Relaxed point defects in ScMgAuO3 (P21/m)

Each is one defect in a periodic cell, named by the atoms that it adds and removes. Nearby atoms may have rearranged, and its site needn't be the most stable one. Unless it was free, the lattice is the bulk crystal's, which may come from another functional.

Sc in place of one O atom (Au12Mg12O35Sc13, charge -2, atomic moments summing to 0.8 μB), loosely relaxed in r2SCAN:
72
Lattice="-3.6331 3.1651 -8.5282 -1.8119 6.3303 8.5257 10.8899 0 0.0049" pbc="T T T"
Mg -1.343 4.02 -7.363
Mg 4.091 3.956 -7.262
O 2.351 4.047 -6.361
O 4.931 2.368 -6.345
Au -3.319 4.112 -4.975
Au 5.046 2.362 -4.295
Au -0.53 5.469 -4.315
Au 5.167 5.616 -4.327
Au 0.499 2.661 -4.18
Au 2.66 4.17 -4.219
O 7.679 3.987 -2.297
O -0.488 5.553 -2.252
O 2.32 0.808 -2.155
O 4.973 2.374 -2.231
O 4.909 5.579 -2.157
O 2.343 3.982 -2.112
O 2.303 7.066 -2.125
O -3.157 7.166 -2.111
O -0.581 2.422 -2.045
O 7.79 0.842 -1.894
Mg -2.302 5.506 -1.45
Sc 0.423 0.838 -1.403
Sc 0.469 3.97 -1.381
Sc 5.924 3.997 -1.4
Sc 5.872 7.139 -1.387
Sc 5.929 0.792 -1.317
Mg 3.201 2.391 -1.312
Mg 8.531 2.514 -1.29
Sc 0.442 7.141 -1.319
Mg 3.179 5.526 -1.182
O -4.205 8.812 -0.121
O 4.111 0.826 0.049
O 1.323 2.35 0.025
O 6.707 2.481 -0.036
O -1.378 4.021 0.022
O 6.772 5.548 -0.038
O 1.282 5.554 -0.039
O -1.324 7.103 0.005
O 1.302 8.664 0.029
O 4.085 3.958 0.06
O 4.098 7.183 0.063
O 9.674 0.806 0.158
Mg -3.134 7.045 0.957
Mg 7.668 4.017 1.237
Sc 4.976 2.434 1.317
Mg 2.277 3.948 1.266
Sc -0.494 5.569 1.315
Mg 2.225 7.145 1.291
Sc 4.92 8.715 1.281
Sc -0.543 2.466 1.373
Sc -0.544 8.756 1.622
Sc 4.999 5.637 1.687
O -2.548 8.647 1.935
O 8.501 2.431 2.048
O 6.125 7.305 2.012
O 0.487 4.017 2.127
O 3.054 5.542 2.128
O 3.127 2.365 2.169
O -2.344 5.586 2.156
O 0.475 7.092 2.232
O 5.951 3.951 2.252
Sc -3.688 8.156 3.556
Au 2.885 5.365 4.238
Au 8.543 5.603 4.199
Au 0.369 3.85 4.284
Au 6.015 3.841 4.337
Au 0.534 6.974 4.314
Au 5.302 6.505 4.436
O 8.539 5.565 6.263
O 3.111 5.536 6.359
Mg 6.771 5.51 7.212
Mg 1.356 5.581 7.252

Sc in place of one O atom (Au12Mg12O35Sc13, charge -4, atomic moments summing to 0.8 μB), loosely relaxed in r2SCAN:
72
Lattice="-3.6331 3.1651 -8.5282 -1.8119 6.3303 8.5257 10.8899 0 0.0049" pbc="T T T"
Mg -1.377 3.991 -7.355
Mg 4.106 3.962 -7.256
O 4.987 2.424 -6.324
O 2.362 3.976 -6.318
Au -3.308 4.092 -4.94
Au 5.062 2.402 -4.271
Au -0.338 5.335 -4.32
Au 4.936 5.533 -4.272
Au 0.41 2.428 -4.159
Au 2.515 4.092 -4.194
O 7.661 4.025 -2.298
Mg -2.365 5.744 -2.34
O 4.997 2.384 -2.209
O -0.431 5.61 -2.216
O 2.381 0.839 -2.118
O 7.83 0.938 -2.141
O 2.332 4.018 -2.098
O 4.887 5.537 -2.126
O 2.355 7.128 -2.114
O -0.564 2.52 -2.046
Sc 5.861 7.194 -1.524
Sc 0.461 0.931 -1.423
Sc 6.033 0.83 -1.32
Mg 3.227 2.437 -1.278
Mg 8.554 2.56 -1.296
Sc 0.464 4.042 -1.314
Sc 5.928 4.008 -1.309
Sc 0.487 7.221 -1.258
O -3.085 7.158 -1.25
Mg 3.169 5.573 -1.112
O 1.272 5.598 -0.074
O 4.179 7.336 -0.102
O 1.348 2.395 0.004
O 6.79 2.414 -0.003
O 4.108 3.802 0.024
O 1.515 8.759 -0.006
O -4.317 9.095 -0.03
O 4.124 0.795 0.105
O 9.586 0.874 0.088
O -1.346 3.938 0.091
O 6.543 5.343 0.147
O -1.02 7.275 0.24
Mg -3.101 6.957 0.77
Sc 4.926 8.735 1.179
Sc 4.988 2.352 1.319
Sc -0.534 2.487 1.313
Mg 2.321 3.921 1.311
Mg 7.681 3.974 1.258
Sc -0.417 5.579 1.314
Mg 2.275 7.237 1.284
Sc 5.055 5.552 1.643
Sc -0.609 8.689 1.719
O 3.149 5.604 1.758
O 6.099 7.278 1.937
O 0.512 3.981 2.029
O -2.641 8.588 1.955
O 3.155 2.287 2.148
O 8.538 2.399 2.149
O -2.328 5.578 2.097
O 5.957 3.835 2.316
O 0.585 7.093 2.293
Sc 7.029 7.991 3.538
Au -2.328 5.664 4.13
Au 2.465 4.823 4.224
Au -0.042 3.833 4.334
Au 4.82 6.356 4.32
Au 6 3.853 4.376
Au 0.714 7.005 4.352
O 8.574 5.679 6.195
O 3.223 5.622 6.508
Mg 6.802 5.632 7.165
Mg 1.485 5.693 7.348

Sc in place of one Mg atom (Au12Mg11O36Sc13, charge +1), loosely relaxed in r2SCAN:
72
Lattice="-3.6331 3.1651 -8.5282 -1.8119 6.3303 8.5257 10.8899 0 0.0049" pbc="T T T"
Sc -1.358 3.957 -7.224
Mg 4.076 3.955 -7.22
O 4.927 2.373 -6.343
O -3.185 3.955 -6.283
O 2.288 3.955 -6.299
Au -0.472 2.369 -4.28
Au 4.963 2.373 -4.295
Au -0.473 5.549 -4.277
Au 4.961 5.536 -4.294
Au 2.277 3.961 -4.234
Au 7.717 3.961 -4.205
O -0.49 2.388 -2.224
O 4.96 2.376 -2.229
O 2.299 3.964 -2.182
O 7.753 3.961 -2.162
O -0.493 5.544 -2.221
O 4.952 5.54 -2.231
O -3.145 7.121 -2.189
O 2.308 7.127 -2.176
Sc 0.454 0.791 -1.412
Sc 5.928 0.793 -1.397
Sc 0.464 3.971 -1.374
Sc 5.908 3.963 -1.372
Sc 0.47 7.125 -1.375
Sc 5.906 7.107 -1.383
Mg 3.173 2.389 -1.34
Mg 8.614 2.377 -1.304
Mg -2.28 5.547 -1.305
Mg 3.168 5.543 -1.312
O 4.103 0.792 0.045
O 9.566 0.792 0.027
O 1.336 2.353 -0.015
O 6.754 2.373 -0.022
O -1.317 3.949 0.033
O 4.13 3.958 0.032
O 1.326 5.536 -0.023
O 6.771 5.551 -0.02
O -1.317 7.121 0.029
O 4.128 7.13 0.03
O -4.115 8.733 -0.021
O 1.31 8.712 -0.027
Mg 2.281 3.99 1.295
Mg 7.722 3.966 1.313
Mg -3.164 7.084 1.294
Mg 2.278 7.11 1.308
Sc -0.515 2.392 1.362
Sc 5.028 2.399 1.36
Sc -0.46 5.532 1.381
Sc 4.984 5.548 1.38
Sc -0.417 8.68 1.353
Sc 4.93 8.687 1.36
O 3.158 2.402 2.192
O 8.559 2.372 2.186
O 0.496 3.937 2.222
O 5.943 3.969 2.24
O -2.298 5.531 2.185
O 3.147 5.543 2.186
O 0.498 7.11 2.235
O 5.941 7.141 2.223
O -2.287 8.673 2.186
Au 3.168 5.541 4.232
Au 8.611 5.531 4.236
Au 0.474 3.951 4.287
Au 5.924 3.964 4.304
Au 0.48 7.118 4.297
Au 5.925 7.132 4.288
O 3.149 5.543 6.296
O 8.589 5.532 6.299
O 0.497 7.125 6.345
O 5.949 7.128 6.34
Mg 1.362 5.53 7.183
Mg 6.803 5.543 7.213

Au in place of one O atom (Au13Mg12O35Sc12, charge +1), loosely relaxed in r2SCAN:
72
Lattice="-3.6331 3.1651 -8.5282 -1.8119 6.3303 8.5257 10.8899 0 0.0049" pbc="T T T"
Mg -1.405 3.759 -7.487
Mg 4.095 3.941 -7.215
O -3.216 3.885 -6.344
O 2.328 3.925 -6.267
Au -1.518 5.086 -5.349
Au 0.536 6.067 -4.455
Au 4.909 2.326 -4.282
Au -0.493 2.381 -4.341
Au 4.994 5.492 -4.303
Au 7.408 3.712 -4.18
Au 2.334 3.881 -4.195
O -0.481 2.396 -2.28
O -3.162 7.094 -2.259
O 7.732 0.824 -2.196
O 4.939 2.371 -2.199
O 4.937 5.502 -2.23
O -0.445 5.568 -2.182
O 2.367 7.194 -2.207
O 2.342 3.948 -2.149
O 7.707 3.916 -2.145
Sc 0.465 0.802 -1.456
Sc 0.462 3.995 -1.426
Mg -2.264 5.525 -1.43
Sc 0.482 7.14 -1.409
Sc 5.901 7.099 -1.405
Sc 5.914 0.802 -1.341
Mg 3.171 2.362 -1.253
Mg 8.639 2.37 -1.318
Sc 5.89 3.947 -1.327
Mg 3.15 5.583 -1.328
O 6.756 5.56 -0.052
O -4.131 8.668 -0.097
O 9.561 0.782 -0.025
O 1.35 2.324 -0.016
O 6.739 2.361 0.034
O -1.326 3.921 -0.012
O 1.368 5.569 -0.045
O 4.134 7.104 0.005
O -1.322 7.166 -0.018
O 1.32 8.729 -0.027
O 4.1 0.864 0.116
O 4.104 3.881 0.165
Sc -0.457 2.373 1.319
Mg 2.247 4.044 1.271
Mg 7.811 3.955 1.257
Sc -0.475 5.583 1.273
Mg -3.186 7.079 1.252
Mg 2.252 7.13 1.283
Sc 4.926 8.656 1.311
Sc 5.082 2.395 1.45
Sc 4.986 5.535 1.397
Sc -0.485 8.711 1.371
O -2.269 5.554 2.149
O -2.338 8.653 2.134
O 8.618 2.351 2.176
O 0.442 4.012 2.163
O 6.097 4.022 2.21
O 3.131 5.578 2.184
O 0.471 7.122 2.216
O 5.931 7.128 2.219
O 3.126 8.684 2.18
Au 0.425 4.009 4.235
Au -2.183 5.61 4.191
Au 3.124 5.605 4.233
Au 6.32 4.187 4.288
Au 0.477 7.129 4.279
Au 5.915 7.135 4.28
O 8.598 5.544 6.255
O 3.146 5.576 6.293
O 0.52 7.112 6.336
Mg 1.352 5.474 7.131
Mg 6.812 5.598 7.214

Au in place of one O atom (Au13Mg12O35Sc12, charge -1), loosely relaxed in r2SCAN:
72
Lattice="-3.6331 3.1651 -8.5282 -1.8119 6.3303 8.5257 10.8899 0 0.0049" pbc="T T T"
Mg -1.472 3.783 -7.382
Mg 4.091 3.973 -7.227
O -3.281 3.803 -6.318
O 2.334 3.892 -6.314
Au 4.997 2.308 -4.278
Au -0.528 2.412 -4.324
Au 4.98 5.492 -4.285
Au 2.499 3.69 -4.191
Au 7.639 3.874 -4.242
Au 0.617 5.528 -3.977
O -0.544 2.377 -2.269
O -3.202 7.122 -2.261
O 7.696 0.845 -2.182
O 4.952 2.353 -2.184
O 7.67 3.937 -2.192
O 4.931 5.488 -2.222
O 2.37 7.237 -2.163
O 2.381 3.87 -2.083
O -0.584 5.561 -1.977
Sc 0.446 3.953 -1.453
Sc 0.47 7.151 -1.452
Sc 0.433 0.806 -1.427
Mg -2.396 5.535 -1.373
Mg 3.131 5.578 -1.367
Sc 5.855 7.111 -1.416
Sc 5.901 0.81 -1.273
Mg 8.594 2.4 -1.274
Sc 5.865 3.915 -1.279
Mg 3.185 2.31 -1.202
O 1.224 2.335 -0.09
O 1.365 5.581 -0.075
O 6.736 5.575 -0.068
O -4.166 8.677 -0.076
O 9.526 0.746 -0.017
O 6.794 2.37 0.015
O -1.375 3.886 0.02
O 4.117 7.087 -0.009
O -1.408 7.226 -0.004
O 1.288 8.702 -0.037
O 4.043 0.833 0.11
O 4.1 3.906 0.151
Mg 2.197 4.15 1.157
Sc -0.578 5.596 1.182
Mg 7.757 3.896 1.298
Mg -3.238 7.107 1.264
Mg 2.196 7.139 1.274
Sc 4.874 8.642 1.302
Sc -0.382 2.386 1.412
Sc 4.954 5.528 1.358
Sc -0.522 8.711 1.364
Sc 4.889 2.376 1.724
O -2.342 5.551 2.115
O 8.632 2.342 2.201
O 5.999 4.014 2.205
O 0.351 4.14 2.165
O 3.115 5.605 2.174
O 0.411 7.099 2.186
O 5.889 7.117 2.216
O -2.367 8.665 2.163
O 3.08 8.679 2.173
Au 2.367 2.379 2.912
Au 0.39 4.045 4.226
Au 3.121 5.537 4.226
Au -2.259 5.607 4.172
Au 6.15 4.201 4.291
Au 0.445 7.09 4.274
Au 5.869 7.154 4.287
O 3.126 5.591 6.296
O 8.575 5.552 6.253
O 0.489 7.097 6.347
Mg 1.334 5.488 7.174
Mg 6.799 5.632 7.212

Au in place of one O atom (Au13Mg12O35Sc12, charge -3), loosely relaxed in r2SCAN:
72
Lattice="-3.6331 3.1651 -8.5282 -1.8119 6.3303 8.5257 10.8899 0 0.0049" pbc="T T T"
Mg 4.151 3.934 -7.282
Mg -1.43 3.842 -7.225
O 2.392 3.918 -6.54
O 4.983 2.368 -6.31
O -3.189 3.796 -6.266
Au 0.551 4.931 -4.494
Au 4.907 5.469 -4.311
Au -0.495 2.324 -4.24
Au 5.024 2.285 -4.248
Au 7.656 3.902 -4.225
Au 2.711 3.655 -3.943
O 2.225 7.282 -2.27
O 7.717 0.853 -2.19
O 4.885 2.348 -2.166
O -0.522 2.378 -2.167
O 7.628 3.94 -2.212
O 4.882 5.499 -2.222
O -0.465 5.487 -2.082
O -3.169 7.05 -2.139
Mg 3.058 5.715 -1.495
Sc 0.396 0.748 -1.387
Mg -2.308 5.47 -1.377
Sc 0.383 7.126 -1.395
Sc 5.924 7.078 -1.411
Sc 5.907 0.791 -1.326
Mg 8.553 2.428 -1.278
Sc 5.831 3.941 -1.29
Mg 3.085 2.204 -1.237
O 2.302 3.965 -1.198
Sc 0.333 3.946 -1.103
O -1.619 3.933 -0.068
O 1.335 8.801 -0.083
O 9.502 0.699 0.015
O 1.237 1.871 0.032
O 6.75 2.389 -0.044
O 6.699 5.535 -0.023
O 1.376 6.042 -0.024
O 4.115 7.125 -0.011
O -4.156 8.572 -0.03
O 4.014 0.852 0.118
O -1.348 7.198 0.052
O 4.347 3.898 0.265
Mg 2.433 4.312 0.822
O 0.573 4.015 1.052
Mg -3.185 7.133 1.228
Mg 7.785 3.944 1.265
Mg 2.256 7.226 1.271
Sc 4.949 8.645 1.276
Sc 5.046 5.529 1.412
Sc -0.456 5.633 1.434
Sc -0.487 8.762 1.367
Sc -0.366 2.352 1.52
Sc 5.085 2.36 1.485
O -2.364 5.587 2.14
O 3.162 5.656 2.134
O 8.589 2.335 2.153
O 6.069 3.976 2.239
O 5.951 7.139 2.233
O -2.331 8.662 2.212
O 0.494 7.214 2.255
Au 2.122 3.006 3.204
Au -0.11 4.11 3.966
Au 3.094 5.583 4.208
Au 8.488 5.615 4.205
Au 5.942 4.051 4.252
Au 0.438 7.102 4.302
Au 5.898 7.156 4.289
O 8.51 5.482 6.27
O 3.07 5.612 6.288
O 0.441 7.009 6.341
Mg 1.294 5.44 7.202
Mg 6.751 5.591 7.223

Au in place of one O atom (Au13Mg12O35Sc12, charge +2, atomic moments summing to 0.9 μB), loosely relaxed in r2SCAN:
72
Lattice="-3.6331 3.1651 -8.5282 -1.8119 6.3303 8.5257 10.8899 0 0.0049" pbc="T T T"
Mg -1.399 3.763 -7.49
Mg 4.094 3.938 -7.215
O 4.939 2.351 -6.322
O -3.191 3.898 -6.324
O 2.318 3.938 -6.259
Au -1.47 5.099 -5.324
Au 0.547 6.078 -4.394
Au 4.893 2.323 -4.276
Au -0.497 2.378 -4.342
Au 4.983 5.487 -4.305
Au 7.419 3.724 -4.188
Au 2.316 3.909 -4.217
O -0.481 2.394 -2.285
O -3.163 7.089 -2.262
O 7.723 0.824 -2.197
O 4.929 2.366 -2.218
O 7.702 3.913 -2.16
O 2.332 3.956 -2.184
O 4.936 5.503 -2.235
O -0.445 5.57 -2.172
O 2.37 7.201 -2.205
Sc 0.466 0.801 -1.455
Sc 0.451 3.991 -1.421
Mg -2.267 5.522 -1.424
Sc 0.487 7.135 -1.385
Sc 5.901 7.102 -1.409
Sc 5.909 0.796 -1.345
Mg 3.162 2.365 -1.261
Mg 8.637 2.369 -1.325
Sc 5.889 3.948 -1.337
Mg 3.151 5.587 -1.334
O 6.75 5.555 -0.052
O -4.132 8.675 -0.095
O 9.563 0.78 -0.016
O 1.357 2.333 -0.019
O 6.723 2.36 0.029
O -1.326 3.921 -0.009
O 1.376 5.563 -0.042
O 4.128 7.109 0.015
O -1.315 7.167 -0.014
O 1.314 8.734 -0.019
O 4.105 0.86 0.106
O 4.1 3.882 0.157
Mg 2.237 4.046 1.235
Sc -0.462 2.372 1.321
Mg 7.806 3.954 1.265
Sc -0.476 5.577 1.292
Mg -3.185 7.081 1.257
Mg 2.261 7.127 1.288
Sc 4.937 8.664 1.317
Sc 5.082 2.404 1.423
Sc 4.996 5.541 1.382
Sc -0.488 8.707 1.367
O -2.337 8.658 2.137
O 8.613 2.347 2.179
O 0.453 4.001 2.167
O 6.086 4.024 2.219
O -2.271 5.553 2.156
O 3.133 5.556 2.193
O 0.478 7.124 2.224
O 5.928 7.13 2.223
Au 0.427 3.994 4.232
Au -2.182 5.611 4.194
Au 3.128 5.556 4.218
Au 6.326 4.193 4.296
Au 0.485 7.132 4.279
Au 5.898 7.136 4.281
O 8.599 5.547 6.253
O 3.152 5.559 6.265
O 0.521 7.111 6.324
Mg 1.354 5.469 7.123
Mg 6.814 5.605 7.217

Au in place of one O atom (Au13Mg12O35Sc12, charge -2, atomic moments summing to 0.8 μB), loosely relaxed in r2SCAN:
72
Lattice="-3.6331 3.1651 -8.5282 -1.8119 6.3303 8.5257 10.8899 0 0.0049" pbc="T T T"
Mg 4.156 3.933 -7.268
Mg -1.416 3.804 -7.235
O 2.424 3.899 -6.424
O 4.985 2.365 -6.304
O -3.17 3.794 -6.277
Au 0.432 4.984 -4.564
Au 4.919 5.48 -4.31
Au -0.49 2.326 -4.232
Au 4.998 2.302 -4.245
Au 7.652 3.883 -4.234
Au 2.656 3.678 -3.964
O 2.238 7.288 -2.27
O 7.72 0.858 -2.185
O 4.871 2.345 -2.167
O -0.502 2.38 -2.16
O 7.608 3.924 -2.221
O 4.866 5.502 -2.231
O -0.452 5.495 -2.112
O -3.174 7.034 -2.148
Sc 0.435 0.752 -1.382
O 2.307 3.973 -1.417
Mg -2.303 5.453 -1.409
Mg 3.077 5.764 -1.417
Sc 0.4 7.127 -1.394
Sc 5.924 7.077 -1.414
Sc 5.907 0.791 -1.331
Mg 8.562 2.433 -1.28
Sc 5.817 3.942 -1.304
Mg 3.102 2.208 -1.176
Sc 0.344 3.965 -1.129
O -1.625 3.955 -0.079
O 1.341 8.802 -0.063
O 9.536 0.735 0.036
O 1.329 1.894 0.025
O 6.744 2.375 -0.024
O 6.666 5.522 -0.03
O 1.42 6 -0.041
O 4.112 7.127 -0.013
O -4.144 8.576 -0.032
O -1.329 7.197 0.054
O 4.065 0.847 0.154
O 4.281 3.86 0.264
Mg 2.411 4.304 0.843
O 0.557 3.998 1.038
Mg -3.188 7.126 1.228
Mg 7.777 3.942 1.258
Mg 2.257 7.214 1.28
Sc 4.951 8.634 1.293
Sc 5.037 5.514 1.413
Sc -0.484 5.614 1.429
Sc -0.471 8.748 1.384
Sc -0.369 2.32 1.47
Sc 5.111 2.337 1.478
O -2.384 5.58 2.144
O 3.162 5.643 2.142
O 8.608 2.345 2.164
O 6.059 3.963 2.241
O 5.941 7.122 2.238
O -2.319 8.642 2.22
O 0.494 7.19 2.26
Au 2.017 3.042 3.285
Au -0.148 4.245 3.971
Au 3.114 5.581 4.214
Au 8.434 5.629 4.209
Au 5.936 4.027 4.257
Au 0.463 7.119 4.306
Au 5.881 7.149 4.295
O 8.523 5.504 6.275
O 3.087 5.602 6.289
O 0.478 7.021 6.339
Mg 1.308 5.416 7.184
Mg 6.763 5.604 7.225

Au in place of one Mg atom (Au13Mg11O36Sc12, charge +1), loosely relaxed in r2SCAN:
72
Lattice="-3.6331 3.1651 -8.5282 -1.8119 6.3303 8.5257 10.8899 0 0.0049" pbc="T T T"
Au -1.446 3.961 -7.343
Mg 4.076 3.963 -7.211
O -0.505 2.404 -6.325
O 2.282 3.952 -6.292
O 7.32 3.949 -6.052
Au -0.459 2.374 -4.278
Au 4.939 2.351 -4.328
Au -0.48 5.544 -4.288
Au 4.933 5.57 -4.294
Au 2.266 3.959 -4.23
Au 7.626 3.968 -4.079
O 5.002 2.397 -2.282
O -0.462 2.384 -2.216
O 2.293 3.953 -2.179
O 4.967 5.53 -2.232
O -0.485 5.553 -2.233
O -3.133 7.139 -2.174
O 2.33 7.106 -2.209
O 7.817 3.974 -2.08
Sc 5.976 0.79 -1.483
Sc 0.453 0.793 -1.377
Mg 3.231 2.393 -1.365
Sc 0.453 3.991 -1.363
Sc 5.948 3.954 -1.374
Sc 0.507 7.127 -1.388
Sc 5.905 7.09 -1.377
Mg 8.649 2.374 -1.255
Mg 3.181 5.528 -1.32
Mg -2.253 5.578 -1.269
O 4.409 0.773 -0.103
O 1.355 8.666 -0.058
O 9.606 0.805 0.049
O 1.311 2.409 0.018
O 6.797 2.382 -0.039
O 4.12 3.917 0.009
O 1.314 5.541 -0.027
O 6.76 5.558 -0.01
O -1.328 7.148 0.022
O 4.121 7.101 0.011
O -4.137 8.679 0.007
O -1.302 3.989 0.052
Sc 5.033 2.351 1.282
Mg 2.262 3.961 1.286
Mg 7.704 3.991 1.305
Mg -3.191 7.113 1.302
Mg 2.249 7.094 1.278
Sc -0.415 8.718 1.289
Sc -0.531 2.383 1.442
Sc -0.47 5.541 1.388
Sc 4.972 5.542 1.369
Sc 4.906 8.7 1.421
O 3.129 2.343 2.198
O 8.509 2.413 2.189
O 5.906 3.94 2.21
O 3.123 5.519 2.154
O -2.314 5.565 2.193
O 0.467 7.139 2.243
O 5.922 7.123 2.24
O 3.057 8.667 2.161
O 0.496 3.96 2.253
Au 3.167 5.504 4.187
Au -2.271 5.564 4.237
Au 5.909 3.945 4.272
Au 0.487 3.971 4.309
Au 0.463 7.134 4.308
Au 5.966 7.128 4.3
O 3.189 5.513 6.231
O 8.619 5.537 6.305
O 6.049 7.12 6.342
O 0.508 7.128 6.375
Mg 1.426 5.542 7.176
Mg 6.825 5.509 7.224

Au in place of one Mg atom (Au13Mg11O36Sc12, charge -1), loosely relaxed in r2SCAN:
72
Lattice="-3.6331 3.1651 -8.5282 -1.8119 6.3303 8.5257 10.8899 0 0.0049" pbc="T T T"
Mg 4.118 3.945 -7.248
Au -0.867 3.955 -6.256
O 2.35 3.956 -6.322
O -3.356 3.949 -6.217
Au 4.966 2.375 -4.33
Au 2.294 3.957 -4.261
Au 4.953 5.535 -4.341
Au -0.435 2.088 -4.162
Au 7.65 3.956 -4.186
Au -0.447 5.84 -4.182
O 4.952 2.388 -2.268
O 4.94 5.517 -2.278
O -0.481 2.331 -2.159
O 7.765 3.95 -2.167
O 2.299 3.965 -2.216
O -0.512 5.57 -2.18
O -3.126 7.124 -2.202
O 2.309 7.139 -2.228
Sc 5.926 0.798 -1.431
Sc 0.452 3.952 -1.395
Sc 5.906 3.957 -1.397
Mg 3.164 5.555 -1.354
Sc 0.48 7.147 -1.38
Sc 5.894 7.125 -1.438
Mg 3.169 2.385 -1.284
Mg 8.619 2.37 -1.285
Mg -2.292 5.537 -1.306
Sc 0.521 0.777 -1.245
O 4.31 0.795 -0.08
O 6.784 2.386 -0.056
O 1.261 2.525 -0.057
O 6.748 5.523 -0.063
O 1.314 5.571 -0.052
O -4.204 8.553 -0.075
O 1.34 8.687 -0.052
O 9.578 0.773 0.028
O 4.109 3.948 -0.027
O -1.347 3.983 -0.004
O -1.339 7.149 0.001
O 4.098 7.094 -0.035
Mg 2.191 4.066 1.205
Mg -3.261 7.02 1.207
Sc 4.955 2.34 1.331
Mg 7.703 3.909 1.255
Sc 4.927 5.511 1.333
Mg 2.247 7.161 1.254
Sc -0.432 2.387 1.361
Sc -0.519 5.573 1.36
Sc -0.498 8.733 1.351
Sc 5.001 8.685 1.355
O 8.587 2.372 2.144
O -2.35 5.47 2.143
O 3.104 5.608 2.137
O 3.139 8.689 2.149
O 5.924 3.938 2.178
O 0.454 4.007 2.223
O 0.476 7.141 2.217
O 5.891 7.067 2.22
O 3.192 2.801 2.287
O -2.262 8.276 2.306
Au 5.931 3.966 4.245
Au 8.592 5.471 4.204
Au 3.141 5.628 4.189
Au 0.451 3.995 4.282
Au 0.492 7.128 4.304
Au 5.908 7.093 4.283
O 3.146 5.543 6.259
O 8.613 5.576 6.276
O 5.984 7.122 6.33
O 0.507 7.123 6.381
Mg 6.828 5.538 7.201
Mg 1.368 5.54 7.251

Au in place of one Sc atom (Au13Mg12O36Sc11, charge -2), loosely relaxed in r2SCAN:
72
Lattice="-3.6331 3.1651 -8.5282 -1.8119 6.3303 8.5257 10.8899 0 0.0049" pbc="T T T"
Mg 4.194 4 -7.299
Mg -1.33 3.967 -7.242
O 5.017 2.377 -6.351
O -3.14 3.935 -6.33
O 2.638 3.726 -6.185
Au 5.045 2.349 -4.282
Au -0.496 2.363 -4.329
Au 7.702 3.948 -4.255
Au 5.017 5.533 -4.302
Au -0.725 5.64 -4.229
Au 2.487 3.802 -4.128
O -0.5 2.383 -2.266
O 4.966 2.373 -2.185
O 7.709 3.984 -2.205
O -0.511 5.55 -2.202
O 4.987 5.515 -2.249
O -3.148 7.144 -2.208
O 2.304 7.098 -2.174
O 2.308 3.931 -2.125
Sc 0.465 0.788 -1.401
Mg 8.59 2.382 -1.361
Sc 0.454 3.959 -1.386
Sc 0.462 7.138 -1.369
Sc 5.894 7.113 -1.393
Sc 5.907 0.818 -1.274
Mg -2.306 5.546 -1.313
Mg 3.196 5.535 -1.306
Mg 3.194 2.353 -1.214
Sc 5.891 3.923 -1.241
O 4.014 0.614 -0.1
O 1.306 2.364 -0.065
O 6.954 2.364 -0.098
O -4.151 8.694 -0.075
O 9.594 0.787 -0.009
O -1.293 3.952 -0.01
O 4.044 4.135 -0.038
O 1.3 5.556 -0.04
O 6.771 5.555 -0.047
O -1.344 7.1 -0.009
O 4.118 7.176 -0.03
O 1.332 8.705 -0.039
Mg 2.283 4.072 1.23
Sc -0.406 2.389 1.348
Mg 7.711 3.881 1.302
Sc -0.49 5.584 1.328
Mg -3.187 7.086 1.259
Mg 2.265 7.188 1.299
Sc 5.006 8.675 1.327
Sc 4.969 5.444 1.388
Sc -0.49 8.815 1.373
O -2.312 5.518 2.136
O 8.662 2.374 2.182
O 2.8 2.506 2.247
O 0.465 4.015 2.189
O 3.115 5.614 2.177
O 5.931 7.106 2.198
O 0.461 7.153 2.19
O -2.353 8.657 2.156
Au 4.762 1.95 2.274
O 6.047 4.1 2.295
Au -2.285 5.54 4.182
Au 3.168 5.575 4.217
Au 0.418 4.027 4.26
Au 5.964 4.011 4.313
Au 0.458 7.131 4.254
Au 5.912 7.116 4.264
O 8.588 5.544 6.254
O 3.185 5.55 6.269
O 0.479 7.137 6.304
O 5.919 7.095 6.315
Mg 6.809 5.53 7.195
Mg 1.37 5.551 7.184
